Relaxed structures: amorphous Si50La39Zr11 oxide

A learned potential made each cell by melting and quenching, and DFT then relaxed it at 0 K.

A cell of the glass, with its volume free (La14O65Si18Zr4), relaxed in r2SCAN+rVV10:
101
Lattice="11.2413 0 0 0 11.2413 0 0 0 11.2413" pbc="T T T"
O 6.971 0.032 0.04
O 2.178 7.182 -0.001
Si 4.411 2.925 0.132
Zr 6.5 5.449 0.185
La 6.372 9.089 0.19
Zr 9.796 6.094 0.406
O 4.895 6.826 0.361
La 1.928 10.456 0.365
La 1.154 3.083 0.638
O 8.825 9.375 0.729
Si 9.042 3.327 0.865
O 5.27 3.973 1.074
La 9.403 0.36 1.258
O 3.669 2.018 1.343
O 7.896 2.374 1.435
Si 1.768 6.472 1.459
O 2.352 4.99 1.63
O 9.897 4.281 1.856
O 0.23 6.695 1.865
O 0.502 0.743 1.983
O 9.002 7.011 2.138
O 3.931 9.658 2.169
O 6.697 5.837 2.385
O 6.658 8.483 2.467
O 2.759 7.252 2.558
O 1.325 9.37 2.563
Si 7.545 7.17 2.825
Si 4.015 1.657 2.909
La 4.334 5.359 2.934
O 5.38 0.816 3.018
Si 2.801 8.871 3.008
O 0.98 2.908 3.296
Si 1.117 1.296 3.393
La 10.555 8.477 3.368
O 2.72 0.869 3.457
O 9.287 10.391 3.496
O 9.234 1.713 3.601
La 7.01 2.587 3.569
O 4.323 2.992 3.823
La 10.77 4.614 4.081
La 5.471 9.952 4.138
O 8.049 7.393 4.382
Si 8.917 0.395 4.454
O 8.533 4.363 4.604
O 3.239 8.867 4.561
O 0.565 0.597 4.74
O 7.35 0.367 4.876
O 3.452 5.261 4.974
O 0.076 7.205 5.143
O 6.158 4.105 5.324
O 5.644 7.589 5.34
Si 7.172 7.413 5.777
O 11.111 9.633 5.907
O 9.589 0.382 5.971
Zr 4.209 3.647 5.981
Si 7.641 4.469 5.953
Si 11.216 0.025 6.129
O 10.907 3.802 6.198
La 3.314 7.183 6.298
O 2.289 3.115 6.53
Si 0.104 8.115 6.517
O 5.519 10.541 6.495
O 7.649 6.023 6.553
O 7.781 8.535 6.773
Si 1.034 4.048 7.001
O 1.543 5.576 7.013
O 4.627 1.807 7.061
O 7.997 3.455 7.115
O 4.605 5.155 7.353
O 1.481 8.142 7.37
La 7.767 10.794 7.396
O 0.445 0.636 7.496
Si 4.747 0.23 7.569
O 10.229 7.621 7.586
O 3.356 10.977 8.14
O 6.236 7.081 8.519
La 2.282 1.684 8.579
O 0.685 3.694 8.577
Zr 8.375 7.229 8.576
La 9.514 3.268 8.74
Si 5.145 5.892 8.679
O 5.871 0.104 8.847
La 0.7 6.367 9.048
O 9.426 5.623 9.054
O 3.739 6.675 9.217
O 7.962 1.444 9.265
O 8.624 9.244 9.343
O 5.727 4.826 9.731
Si 6.614 1.011 10.048
O 5.482 2.069 10.506
O 3.191 3.416 10.472
O 10.425 7.738 10.532
O 3.948 9.054 10.596
Si 9.713 9.211 10.615
O 1.683 1.124 10.686
Si 3.719 7.483 10.668
O 7.751 6.969 10.817
O 10.842 10.349 10.776
O 0.136 5.13 10.957
O 10.058 2.425 11.215
O 8.342 4.465 11.165

A cell of the glass, with its volume free (La14O65Si18Zr4), relaxed in r2SCAN+rVV10:
101
Lattice="11.2878 0 0 0 11.2878 0 0 0 11.2878" pbc="T T T"
O 3.211 9.447 0.039
O 10.51 10.052 0.414
O 0.617 2.6 0.725
O 5.379 3.965 0.654
O 3.384 6.874 0.693
Si 1.184 4.128 0.931
O 8.903 0.885 1.025
O 6.612 9.805 1.001
O 8.731 8.093 1.08
O 5.314 1.475 1.311
O 11.178 4.953 1.47
O 1.003 8.643 1.589
O 6.577 6.231 1.699
Si 5.809 2.952 1.846
Zr 3.049 8.436 1.794
Si 0.112 10.019 1.787
O 2.464 3.942 1.915
O 1.017 0.005 2.143
La 9.728 2.883 2.096
O 7.38 2.893 2.196
Zr 6.874 8.133 2.211
La 2.788 1.513 2.27
La 10.615 7.086 2.355
La 4.351 5.568 2.512
La 7.162 0.315 2.583
O 4.875 8.194 2.626
O 10.472 9.573 3.049
O 4.95 3.299 3.206
O 2.329 6.863 3.223
O 9.531 1.084 3.617
O 8.456 7.464 3.803
O 7.206 9.586 3.774
O 4.39 0.464 3.896
O 2.455 9.325 3.933
O 10.446 5.677 4.232
Si 2.167 7.819 4.518
O 8.967 3.375 4.666
O 1.791 1.011 4.823
O 5.544 6.138 4.781
Si 8.164 8.759 4.792
O 7.244 1.327 4.854
Si 8.822 1.777 4.945
La 11.162 10.775 4.945
O 0.62 7.705 5.071
La 8.148 5.449 5.307
Zr 3.603 10.545 5.268
La 5.263 2.323 5.475
Si 11.239 6.233 5.509
O 3.305 7.494 5.611
O 9.224 9.618 5.606
O 1.284 5.356 5.823
Si 4.589 6.551 5.991
O 7.303 8.018 6.001
O 5.212 9.682 5.998
O 2.623 3.16 6.149
O 9.596 1.078 6.18
Si 2.156 1.585 6.318
O 6.702 4.094 6.542
O 1.977 9.918 6.523
O 3.623 0.877 6.588
O 3.907 5.212 6.604
Si 2.402 4.651 6.714
O 10.207 6.284 6.746
Si 6.133 8.729 6.903
O 5.226 7.386 7.294
O 1.053 1.444 7.433
O 6.177 1.814 7.694
Si 6.948 3.221 7.884
O 11.041 10.009 7.862
La 8.928 10.885 7.861
Si 1.298 9.573 7.967
O 8.562 3.081 8.134
O 6.78 9.551 8.111
O 1.947 4.906 8.264
O 1.54 8.026 8.451
La 11.053 6.211 9.034
O 2.081 10.501 9.169
O 10.843 3.719 9.33
O 6.334 3.828 9.252
O 3.043 2.889 9.491
Si 9.247 3.747 9.466
Si 2.802 4.451 9.637
O 9.851 0.828 9.715
La 0.803 1.608 9.703
O 8.805 5.302 9.663
O 4.093 5.389 9.735
La 3.581 7.592 9.702
O 4.72 10.762 9.757
O 8.586 9.367 10.019
La 5.14 1.947 10.093
O 7.279 0.589 10.187
O 5.833 7.883 10.267
Zr 6.551 9.749 10.271
Si 3.2 10.727 10.355
La 6.599 5.647 10.687
O 10.586 7.606 10.698
Si 8.681 1.205 10.762
O 8.699 2.895 10.789
O 1.672 4.827 10.777
O 2.863 0.805 11.119
Si 9.598 8.798 11.147

A cell of the glass, with its volume free (La14O65Si18Zr4), relaxed in r2SCAN+rVV10:
101
Lattice="11.1395 0 0 0 11.1395 0 0 0 11.1395" pbc="T T T"
O 0.281 9.321 0.004
O 4.156 0.555 0.543
O 4.413 8.98 0.526
Si 5.194 10.428 0.483
La 7.666 5.565 0.791
Si 9.994 9.403 0.81
O 5.204 3.403 0.887
Si 4.272 4.826 0.939
O 0.673 5.344 0.871
O 7.277 1.717 1.069
O 5.132 6.177 1.163
O 9.56 10.893 1.262
O 0.736 1.977 1.455
La 1.793 8.031 1.472
O 6.268 10.309 1.697
Si 6.324 2.705 1.911
O 10.213 8.358 2.04
O 1.82 10.466 2.055
La 3.257 1.95 2.156
O 3.29 4.452 2.181
Si 0.271 5.275 2.41
O 7.54 7.007 2.549
O 7.163 3.926 2.561
O 9.798 5.468 2.648
La 5.518 8.162 2.681
Si 11.12 2.405 2.821
O 9.519 2.515 2.884
O 5.494 1.862 3.004
La 7.937 0.38 3.085
O 0.675 3.875 3.212
O 1.208 6.358 3.2
Zr 9.176 7.418 3.607
O 3.195 8.932 3.62
Si 2.374 10.318 3.593
O 3.217 0.534 3.903
O 7.876 9.193 3.861
O 0.496 1.5 4.071
Zr 2.866 5.246 4.134
O 4.16 6.603 4.062
Zr 8.567 4.072 4.166
O 1.175 10.255 4.724
O 5.609 9.984 4.837
O 4.135 3.845 5.044
O 8.858 5.903 4.96
O 9.818 10.863 5.049
Si 0.2 0.346 5.137
O 7.18 1.31 5.134
Si 6.948 9.198 5.223
O 6.847 4.22 5.388
O 9.931 8.224 5.397
La 4.872 1.018 5.516
O 6.427 7.689 5.464
O 9.21 3.002 5.641
O 2.057 5.734 5.909
Si 5.35 4.264 6.071
La 4.064 8.055 6.066
Si 9.514 9.588 6.102
O 7.926 9.634 6.436
O 3.371 10.384 6.543
O 0.325 0.859 6.675
Zr 7.738 2.268 6.795
O 5.248 5.647 6.904
La 7.714 6.299 6.934
O 5.524 2.947 7.076
O 2.663 1.618 7.46
Si 2.065 5.669 7.522
O 10.33 9.925 7.486
O 6.171 0.273 7.562
O 8.986 1.018 7.789
Si 2.823 11.127 7.844
Si 10.479 0.416 7.923
O 2.927 7.004 7.943
O 2.652 4.176 8
O 8.272 4.174 7.962
O 5.193 8.9 8.239
O 0.633 5.92 8.257
Si 1.85 2.749 8.373
O 0.29 2.962 8.368
O 8.991 7.696 8.394
Si 5.458 10.458 8.619
O 1.645 10.397 8.652
O 4.024 0.095 8.972
La 0.649 8.214 8.955
O 7.059 2.26 9.202
La 4.701 2.92 9.418
Si 7.68 3.756 9.408
O 10.662 0.496 9.537
O 2.344 2.341 9.892
O 6.433 4.675 9.863
La 4.526 7.174 9.893
Si 8.552 7.677 9.935
La 10.936 4.571 10.031
O 6.106 10.556 10.184
O 7.015 7.329 10.271
La 8.333 0.635 10.382
O 2.248 7.622 10.501
O 8.821 3.687 10.564
O 3.695 4.856 10.583
O 9.514 6.546 10.645
O 8.898 9.109 10.733
La 1.408 0.324 10.953

A cell of the glass, with its volume free (La14O65Si18Zr4), relaxed in r2SCAN+rVV10:
101
Lattice="11.5279 0 0 0 11.5279 0 0 0 11.5279" pbc="T T T"
Zr 5.386 1.64 0.161
O 11.349 6.445 0.248
O 9.763 9.335 0.23
O 1.45 4.384 0.334
O 3.417 2.695 0.439
Si 1.832 2.805 0.633
O 7.479 5.616 0.948
O 4.042 8.83 0.874
O 10.79 0.687 1.023
O 6.181 3.269 1.039
O 2.496 6.603 0.975
O 1.327 8.892 1.049
Si 1.024 5.799 1.108
La 6.369 7.622 1.235
O 8.839 3.516 1.342
Si 2.705 8.16 1.475
O 5.891 0.316 1.596
Si 7.359 4.18 1.725
Zr 0.576 10.716 1.685
O 8.26 10.781 1.746
Si 9.254 9.447 1.767
O 2.321 0.121 2.198
O 1.363 2.583 2.207
O 8.506 8.197 2.447
Si 7.076 0.021 2.641
O 0.673 5.644 2.646
O 10.587 9.722 2.696
La 9.832 1.971 2.783
O 2.795 8.261 3.076
Si 1.671 1.242 3.18
O 7.043 4.365 3.309
O 7.727 1.323 3.353
O 0.238 0.557 3.48
O 5.372 7.743 3.533
O 6.591 10.527 3.818
O 10.481 3.702 4.135
Si 4.036 8.452 4.11
La 10.348 7.906 4.342
O 5.072 1.1 4.486
O 2.356 1.937 4.458
La 1.117 4.452 4.55
O 4.152 10.031 4.47
O 9.111 5.936 4.71
Si 5.34 11.095 4.728
La 6.376 2.937 5.04
O 0.853 7.373 5.091
La 6.952 6.766 5.176
Si 9.705 4.54 5.337
O 3.507 7.728 5.458
O 5.636 5.11 5.829
O 9.193 9.199 5.859
O 8.637 3.536 6.032
Si 2.571 2.097 6.115
Si 2.088 7.284 6.078
O 3.915 3.071 6.207
O 10.978 4.977 6.253
O 5.8 11.005 6.334
O 2.332 5.671 6.372
O 1.275 2.965 6.524
O 5.918 8.286 6.661
O 2.861 0.775 6.955
Zr 4.121 4.91 7.181
Si 6.021 9.725 7.307
Si 9.063 9.905 7.29
O 8.29 6.853 7.449
O 1.826 8.012 7.517
O 9.355 11.451 7.523
O 6.522 2.443 7.705
O 7.516 9.785 8.001
La 9.224 2.245 8.162
La 4.6 0.985 8.32
La 0.708 4.687 8.287
O 4.042 6.812 8.296
O 9.81 8.928 8.465
O 5.745 4.915 8.584
Si 9.341 7.282 8.58
O 5.042 10.001 8.577
O 3.052 4.077 8.67
Si 2.713 7.55 8.83
O 10.743 6.568 8.898
Si 6.415 3.477 8.978
La 6.346 7.208 9.045
O 10.545 3.654 9.338
O 7.862 3.707 9.614
O 1.85 6.493 9.696
O 2.839 8.851 9.792
O 5.227 2.864 9.927
O 10.141 0.844 9.998
O 8.523 7.131 10.013
La 0.164 8.364 10.428
La 8.253 10.73 10.355
O 6.818 0.829 10.456
O 4.126 0.226 10.597
Zr 4.453 9.831 10.631
La 3.843 4.905 10.687
La 9.417 4.985 10.936
O 6.37 9.226 10.898
Si 11.366 0.76 11.004
O 5.255 6.615 10.985
O 0.948 1.974 11.076
O 0.636 10.855 11.053

A cell of the glass, with its volume free (La14O65Si18Zr4), relaxed in r2SCAN+rVV10:
101
Lattice="11.2327 0 0 0 11.2327 0 0 0 11.2327" pbc="T T T"
La 10.723 8.764 0.136
O 1.698 9.115 0.053
O 4.791 8.245 0.218
O 5.12 5.457 0.29
O 4.336 2.745 0.432
O 7.877 3.87 0.372
La 6.15 10.175 0.445
O 10.527 2.791 0.456
Zr 9.571 4.738 0.867
O 9.322 6.776 1.084
La 2.417 1.356 1.246
Si 1.65 4.693 1.282
O 2.55 6.034 1.449
Zr 7.406 2.275 1.501
O 9.035 0.773 1.654
Si 10.178 1.955 1.787
O 0.166 5.013 1.925
O 6.252 0.588 2.139
La 2.715 8.329 2.074
O 9.031 9.126 2.129
O 3.685 10.726 2.134
O 2.404 3.566 2.22
La 4.588 4.687 2.42
O 7.081 7.315 2.392
Si 8.706 7.546 2.395
O 0.147 1.131 2.453
O 0.401 9.318 2.464
O 9.272 3.101 2.596
O 6.524 3.27 2.922
Zr 10.281 10.539 3.12
O 4.633 7.196 3.219
O 6.181 9.547 3.211
Si 6.055 7.907 3.527
Si 6.278 11.149 3.612
O 9.276 6.885 3.745
Si 3.549 10.928 3.734
O 2.467 0.927 3.864
O 1.98 7.316 4.344
O 3.084 9.51 4.298
O 7.517 0.615 4.374
La 0.241 5.806 4.393
O 4.916 0.234 4.47
O 9.129 10.075 4.737
O 4.962 4.654 4.842
O 0.289 10.947 4.792
La 7.905 3.161 4.891
O 6.38 7.614 5.066
Si 1.447 0.782 5.177
Zr 1.377 8.922 5.502
O 9.993 4.259 5.577
O 1.085 2.276 5.679
O 1.993 4.822 5.696
O 10.948 7.866 5.668
La 3.994 6.811 5.778
Si 8.371 11.084 5.814
La 8.641 7.892 5.982
O 3.595 2.718 6.206
Si 4.863 3.818 6.23
O 7.037 10.143 6.193
O 2.289 11.114 6.22
O 8.554 1.363 6.409
Si 2.062 3.393 6.413
O 6.174 2.9 6.52
O 8.197 5.704 6.717
Si 9.48 4.799 7.027
O 2.343 8.083 6.979
O 9.346 10.36 7.203
O 4.48 4.907 7.365
La 4.098 0.504 7.489
O 4.793 9.373 7.461
Si 6.339 9.766 7.631
O 10.712 5.671 7.738
O 0.251 0.806 8.019
O 1.862 3.411 8.035
O 9.201 3.588 8.064
O 7.244 8.509 8.172
Si 10.058 11.193 8.368
La 7.423 2.127 8.544
O 6.37 11.134 8.497
O 2.482 10.684 8.822
O 4.866 2.315 9.127
Si 10.584 6.349 9.21
O 9.312 7.389 9.225
Si 1.088 0.034 9.265
O 9.274 0.982 9.308
La 2.71 8.389 9.313
La 11.179 2.974 9.396
O 4.288 6.673 9.448
O 11.026 10.174 9.361
La 3.641 4.399 9.613
Si 7.867 8.036 9.616
O 0.613 7.179 9.703
O 10.249 5.132 10.245
O 6.846 6.97 10.255
O 1.161 1.069 10.479
Si 5.012 1.685 10.639
O 8.114 9.279 10.59
Si 5.286 6.848 10.742
O 4.328 0.244 10.798
O 6.623 1.492 10.917
O 1.665 4.128 10.97

A cell of the glass, with its volume free (La14O65Si18Zr4), relaxed in r2SCAN+rVV10:
101
Lattice="11.323 0 0 0 11.323 0 0 0 11.323" pbc="T T T"
O 1.339 2.633 0.039
Si 2.775 8.695 0.041
O 8.404 5.234 0.114
O 1.181 8.671 0.179
Si 0.19 3.713 0.331
O 0.708 0.182 0.533
Si 1.926 1.207 0.676
O 4.986 3.88 0.731
O 7.683 8.29 0.971
Si 9.288 8.49 1.004
O 7.779 2.797 1.055
La 0.466 6.703 1.118
O 5.496 6.605 1.242
O 9.855 9.973 1.211
O 3.498 9.203 1.429
La 6.028 9.734 1.713
O 0.174 4.32 1.797
O 9.815 7.366 2.051
O 2.144 1.38 2.299
Si 4.882 3.724 2.325
La 7.495 6 2.315
O 7.591 0.408 2.438
O 4.733 2.038 2.462
La 10.968 11.068 2.965
Si 3.543 1.203 3.145
Zr 7.986 2.558 3.06
O 6.309 3.958 3.107
O 3.722 4.519 3.089
Si 3.148 9.536 3.068
O 4.01 10.969 3.13
O 8.854 4.37 3.233
O 1.613 9.83 3.238
O 1.075 6.767 3.35
O 9.966 1.989 3.38
O 3.952 8.433 3.945
La 10.894 3.997 4.049
Si 7.649 11.276 4.008
O 6.604 10.026 4.083
O 9.09 10.683 4.434
O 7.473 7.106 4.453
O 3.214 1.752 4.613
La 3.19 6.098 4.612
Si 0.262 7.471 4.583
O 7.252 1.381 4.743
O 10.924 8.939 4.653
O 10.259 6.488 4.772
O 1.728 4.001 5.136
Si 8.746 6.738 5.403
Si 2.637 2.812 5.7
O 1.358 7.279 5.756
La 6.255 8.864 5.915
O 8.551 5.231 5.957
O 4.946 11.215 6.004
O 11.08 0.236 6.075
Zr 9.951 9.773 6.253
O 8.729 7.979 6.462
O 3.867 3.351 6.601
O 1.776 1.817 6.703
O 2.245 10.573 6.7
La 5.978 1.939 6.836
O 3.862 6.385 6.932
O 8.056 10.573 6.871
Si 1.039 0.362 7.024
O 8.307 2.959 7.135
O 6.271 4.551 7.136
Si 3.855 10.735 7.062
Si 7.893 4.543 7.269
O 4.382 9.244 7.537
La 2.051 8.035 7.761
O 11.196 9.349 7.768
Zr 4.527 4.929 8.18
O 3.933 0.307 8.414
O 0.301 3.652 8.533
O 8.414 5.379 8.529
Si 7.76 10.705 8.469
O 0.687 0.596 8.605
O 0.668 6.476 8.597
O 6.529 0.424 8.703
La 9.817 2.187 8.665
O 7.054 9.276 8.882
O 4.839 2.992 8.992
O 2.611 4.696 9.012
La 2.597 2.236 9.096
Si 0.997 5.01 9.082
O 9.107 11.177 9.231
Zr 5.114 10.086 9.597
O 5.296 5.975 9.819
O 7.897 2.959 9.875
La 7.831 7.048 9.871
O 3.105 9.493 10
La 11.066 10.111 10.194
O 0.58 4.999 10.713
O 5.406 8.356 10.702
O 9.805 8.039 10.812
La 5.783 2.076 10.944
O 3.261 1.091 11.126
O 10.097 3.119 11.111
Si 4.84 6.856 11.135
Si 8.504 3.643 11.203
O 3.191 7.086 11.212
O 5.684 11.017 11.22
